Relaxed structures: C2/c Y2GeO5(10-1) on Cmce P(010)

1 cell of Y2GeO5(10-1) on 6 of P(010), with [010] along [100]; the film is strained by +4.4% and −3.4% in the plane and −0.4% along its normal. The learned potential PET-MAD placed the film on the substrate, for up to three pairs of terminations. DFT then relaxed up to 6 Å on each side of the interface, with the rest of the substrate held and the rest of the film rigid, and the same atoms of each slab alone.

The interface (16 Ge, 80 O, 120 P and 32 Y atoms), relaxed in r2SCAN+rVV10:
248
Lattice="6.5743 0 0 0 13.451 0 0 0 60.48" pbc="T T F"
P 3.279 0.436 7.482
P 6.566 0.436 7.482
P 1.636 1.893 7.489
P 4.923 1.893 7.489
P 3.279 4.92 7.482
P 6.566 4.92 7.482
P 1.636 6.376 7.489
P 4.923 6.376 7.489
P 3.279 9.404 7.482
P 6.566 9.404 7.482
P 1.636 10.86 7.489
P 4.923 10.86 7.489
P 1.636 2.674 9.579
P 4.923 2.674 9.579
P 3.278 4.137 9.574
P 6.565 4.137 9.574
P 1.636 7.158 9.579
P 4.923 7.158 9.579
P 3.278 8.621 9.574
P 6.565 8.621 9.574
P 1.636 11.642 9.579
P 4.923 11.642 9.579
P 3.278 13.105 9.574
P 6.565 13.105 9.574
P 1.644 0.387 12.794
P 4.931 0.387 12.794
P 0 1.855 12.794
P 3.287 1.855 12.794
P 1.644 4.871 12.794
P 4.931 4.871 12.794
P 0 6.339 12.794
P 3.287 6.339 12.794
P 1.644 9.354 12.794
P 4.931 9.354 12.794
P 0 10.822 12.794
P 3.287 10.822 12.794
P 0 2.629 14.905
P 3.287 2.629 14.905
P 1.644 4.097 14.905
P 4.931 4.097 14.905
P 0 7.112 14.905
P 3.287 7.112 14.905
P 1.644 8.58 14.905
P 4.931 8.58 14.905
P 0 11.596 14.905
P 3.287 11.596 14.905
P 1.644 13.064 14.905
P 4.931 13.064 14.905
P 0 0.387 18.123
P 3.287 0.387 18.123
P 1.644 1.855 18.123
P 4.931 1.855 18.123
P 0 4.871 18.123
P 3.287 4.871 18.123
P 1.644 6.339 18.123
P 4.931 6.339 18.123
P 0 9.354 18.123
P 3.287 9.354 18.123
P 1.644 10.822 18.123
P 4.931 10.822 18.123
P 1.644 2.629 20.235
P 4.931 2.629 20.235
P 0 4.097 20.235
P 3.287 4.097 20.235
P 1.644 7.112 20.235
P 4.931 7.112 20.235
P 0 8.58 20.235
P 3.287 8.58 20.235
P 1.644 11.596 20.235
P 4.931 11.596 20.235
P 0 13.064 20.235
P 3.287 13.064 20.235
P 1.644 0.387 23.453
P 4.931 0.387 23.453
P 0 1.855 23.453
P 3.287 1.855 23.453
P 1.644 4.871 23.453
P 4.931 4.871 23.453
P 0 6.339 23.453
P 3.287 6.339 23.453
P 1.644 9.354 23.453
P 4.931 9.354 23.453
P 0 10.822 23.453
P 3.287 10.822 23.453
P 0 2.629 25.564
P 3.287 2.629 25.564
P 1.644 4.097 25.564
P 4.931 4.097 25.564
P 0 7.112 25.564
P 3.287 7.112 25.564
P 1.644 8.58 25.564
P 4.931 8.58 25.564
P 0 11.596 25.564
P 3.287 11.596 25.564
P 1.644 13.064 25.564
P 4.931 13.064 25.564
P 1.611 1.802 28.748
P 3.303 9.352 28.677
P 1.639 10.811 28.697
P 6.548 0.309 28.752
P 3.277 0.356 28.793
P 4.929 1.814 28.796
P 0.009 4.772 28.845
P 3.295 4.763 28.782
P 1.651 6.238 28.786
P 4.944 6.241 28.756
P 6.572 9.328 28.751
P 4.943 10.822 28.796
P 1.679 7.139 30.847
P 4.941 7.073 30.843
P 3.338 8.581 30.781
P 1.612 11.504 30.831
P 1.632 2.513 30.873
P 4.916 2.536 30.932
P 3.266 4.007 30.902
P 6.57 8.569 30.873
P 4.937 11.562 30.941
P 0.01 13.039 30.889
P 3.248 12.975 30.887
P 6.572 3.997 30.968
O 2.843 2.792 33.438
O 2.108 9.457 33.46
O 0.753 12.31 33.564
O 4.177 5.634 33.697
Y 2.594 0.596 33.802
Y 2.345 7.301 33.879
O 4.655 0.327 34.124
O 0.259 7.064 34.132
Ge 1.598 10.903 34.246
Ge 3.315 4.212 34.309
Y 6.269 5.035 34.917
Y 5.179 11.742 34.916
O 1.967 5.128 35.008
O 2.911 11.862 34.973
O 0.343 2.695 35.426
O 4.54 9.419 35.457
O 0.463 10.506 35.544
O 4.425 3.765 35.602
Y 5.011 1.593 35.93
Y 6.459 8.329 35.924
O 2.764 1.236 35.955
O 2.118 7.959 36.008
Ge 1.411 2.128 36.699
O 0.074 6.087 36.748
Ge 3.476 8.854 36.734
O 4.795 12.799 36.745
Y 2.389 5.737 37.232
Y 2.485 12.459 37.214
O 0.72 0.621 37.333
O 4.148 7.347 37.376
O 1.8 3.447 37.757
O 3.074 10.188 37.763
O 5.087 1.987 38.184
O 6.36 8.717 38.179
O 4.071 4.854 38.543
O 0.796 11.58 38.532
Y 5.76 6.439 38.696
Y 5.686 13.168 38.696
Ge 4.726 3.349 39.198
O 1.455 6.056 39.175
Ge 0.146 10.074 39.197
O 3.419 12.783 39.176
Y 1.684 3.854 40.006
Y 3.19 10.579 40.006
O 6.058 4.11 40.075
O 5.389 10.833 40.076
O 1.244 1.607 40.548
O 3.631 2.826 40.462
O 3.629 8.329 40.544
O 1.242 9.55 40.46
O 5.392 0.318 40.93
O 6.056 7.043 40.93
Y 3.189 0.574 41.001
Y 1.684 7.3 40.999
Ge 0.148 1.079 41.809
O 1.45 5.098 41.83
Ge 4.725 7.804 41.807
O 3.421 11.821 41.83
Y 5.757 4.712 42.308
Y 5.69 11.436 42.308
O 4.102 6.324 42.533
O 0.771 13.049 42.535
O 6.343 2.412 42.849
O 5.101 9.138 42.847
O 3.06 0.938 43.239
O 1.811 7.666 43.237
O 4.052 3.757 43.549
O 0.818 10.481 43.547
Y 2.399 5.368 43.776
Y 2.472 12.091 43.776
Ge 3.433 2.275 44.277
O 0.132 4.984 44.255
Ge 1.439 9.001 44.277
O 4.742 11.708 44.255
Y 6.477 2.779 45.085
Y 4.971 9.506 45.086
O 2.102 3.034 45.155
O 2.77 9.762 45.154
O 4.529 1.75 45.54
O 0.344 8.477 45.541
O 0.342 0.53 45.624
O 4.532 7.259 45.628
O 2.105 5.97 46.01
O 2.769 12.695 46.01
Y 6.476 6.226 46.08
Y 4.971 12.952 46.079
Ge 1.438 0.005 46.886
O 0.134 4.021 46.91
Ge 3.435 6.731 46.889
O 4.737 10.749 46.91
Y 2.402 3.637 47.387
Y 2.47 10.363 47.388
O 4.058 5.25 47.615
O 0.815 11.975 47.612
O 1.79 1.35 47.935
O 3.09 8.067 47.953
O 6.34 6.614 48.287
O 5.115 13.35 48.289
O 0.78 9.454 48.604
O 4.059 2.722 48.675
Y 5.764 4.316 48.852
Y 5.678 11.05 48.851
Ge 4.728 1.222 49.335
O 1.52 3.998 49.345
Ge 0.17 7.956 49.3
O 3.346 10.701 49.362
O 6.065 2.071 50.142
O 5.418 8.79 50.14
Y 1.724 1.754 50.218
Y 3.202 8.459 50.25
O 3.642 0.669 50.585
O 1.261 7.416 50.551
O 6.066 5.057 50.961
O 5.365 11.779 50.975
O 1.279 13.091 51.041
Y 1.696 5.139 51.143
O 3.593 6.352 51.173
Y 3.157 11.835 51.167
O 1.346 3.094 51.986
O 3.595 9.791 52.002
Ge 6.522 12.584 52.094
Ge 4.977 5.854 52.161
Y 5.861 2.674 52.322
Y 5.67 9.402 52.3
O 5.69 7.283 52.845
O 5.855 0.541 52.852
O 0.44 11.1 52.891
O 4.627 4.38 53.034

The strained slab of C2/c Y2GeO5(10-1) alone (16 Ge, 80 O and 32 Y atoms), relaxed in r2SCAN+rVV10:
128
Lattice="6.5743 0 0 0 13.451 0 0 0 33.6" pbc="T T F"
O 1.568 12.38 6.761
O 2.855 2.81 7.134
O 2.502 9.464 7.137
O 4.179 5.659 7.439
Y 2.708 0.646 7.575
Y 2.497 7.35 7.67
Ge 1.777 10.934 7.717
O 0.404 7.076 7.902
O 4.74 0.219 7.978
Ge 3.353 4.196 8.037
Y 6.342 5.048 8.708
O 0.347 10.477 8.664
Y 5.007 11.632 8.819
O 2.037 5.091 8.85
O 2.804 11.742 8.963
O 0.395 2.706 9.24
O 4.517 3.719 9.277
O 4.62 9.372 9.443
Y 0.013 8.375 9.643
O 2.819 1.242 9.777
Y 5.087 1.567 9.759
O 2.207 7.995 9.782
Ge 1.462 2.137 10.505
O 0.054 6.146 10.53
O 4.789 12.762 10.607
Ge 3.508 8.831 10.671
O 0.708 0.639 11.117
Y 2.387 5.729 11.065
Y 2.474 12.491 11.06
O 4.022 7.334 11.425
O 1.815 3.442 11.594
O 3.035 10.188 11.631
O 5.082 1.977 12.013
O 6.387 8.737 11.953
O 4.093 4.831 12.334
O 0.757 11.564 12.301
Y 5.757 6.431 12.528
Y 5.684 13.159 12.528
Ge 4.724 3.341 13.03
O 1.452 6.048 13.007
Ge 0.144 10.066 13.029
O 3.417 12.775 13.007
Y 1.682 3.846 13.838
Y 3.188 10.571 13.838
O 6.056 4.102 13.906
O 5.387 10.825 13.908
O 3.629 2.818 14.294
O 1.24 9.542 14.292
O 1.242 1.599 14.38
O 3.627 8.321 14.376
O 5.39 0.31 14.762
Y 3.187 0.566 14.832
O 6.054 7.035 14.762
Y 1.682 7.292 14.831
Ge 0.146 1.071 15.641
Ge 4.723 7.796 15.638
O 1.448 5.09 15.662
O 3.419 11.813 15.662
Y 5.755 4.704 16.14
Y 5.688 11.428 16.14
O 4.1 6.316 16.365
O 0.769 13.041 16.367
O 6.341 2.404 16.681
O 5.099 9.13 16.679
O 3.058 0.93 17.07
O 1.809 7.657 17.069
O 4.05 3.749 17.38
O 0.816 10.473 17.379
Y 2.397 5.36 17.607
Y 2.47 12.083 17.608
Ge 3.431 2.267 18.109
O 0.13 4.976 18.087
Ge 1.437 8.992 18.109
O 4.74 11.7 18.086
Y 6.475 2.771 18.917
Y 4.969 9.498 18.918
O 2.1 3.026 18.987
O 2.768 9.754 18.986
O 4.527 1.742 19.371
O 0.342 8.469 19.373
O 0.34 0.522 19.455
O 4.529 7.251 19.459
O 2.103 5.962 19.841
O 2.767 12.687 19.841
Y 6.474 6.218 19.912
Y 4.969 12.944 19.91
O 0.132 4.013 20.741
Ge 3.433 6.723 20.72
O 4.735 10.741 20.741
Ge 1.436 13.448 20.718
Y 2.4 3.629 21.219
Y 2.467 10.355 21.219
O 4.056 5.242 21.446
O 0.813 11.967 21.444
O 1.788 1.342 21.766
O 3.087 8.059 21.785
O 6.338 6.606 22.118
O 5.113 13.342 22.121
O 0.778 9.446 22.436
O 4.057 2.714 22.507
Y 5.762 4.308 22.684
Y 5.676 11.041 22.682
Ge 0.168 7.948 23.131
Ge 4.726 1.214 23.166
O 1.518 3.99 23.177
O 3.344 10.694 23.193
Y 1.722 1.746 24.05
O 6.063 2.063 23.974
O 5.416 8.782 23.972
Y 3.2 8.451 24.082
O 3.64 0.661 24.416
O 1.259 7.408 24.382
O 6.064 5.049 24.793
O 5.363 11.771 24.806
O 1.277 13.083 24.873
Y 1.694 5.131 24.974
O 3.591 6.344 25.004
Y 3.155 11.827 24.999
O 1.343 3.086 25.817
O 3.593 9.784 25.834
Ge 6.52 12.576 25.925
Ge 4.975 5.846 25.993
Y 5.667 9.394 26.131
Y 5.859 2.666 26.154
O 5.853 0.533 26.684
O 5.688 7.275 26.676
O 0.438 11.092 26.722
O 4.624 4.372 26.866
